Relaxed crystal structures

Hf3N4 (I4/mmm), relaxed in r2SCAN:
{"group": "I4/mmm", "cell": {"a": 4.438, "c": 8.98}, "sites": [["Hf", "2b", 0, 0, 0.5], ["Hf", "4d", 0, 0.5, 0.25], ["N", "4c", 0, 0.5, 0], ["N", "4e", 0, 0, 0.2637]]}
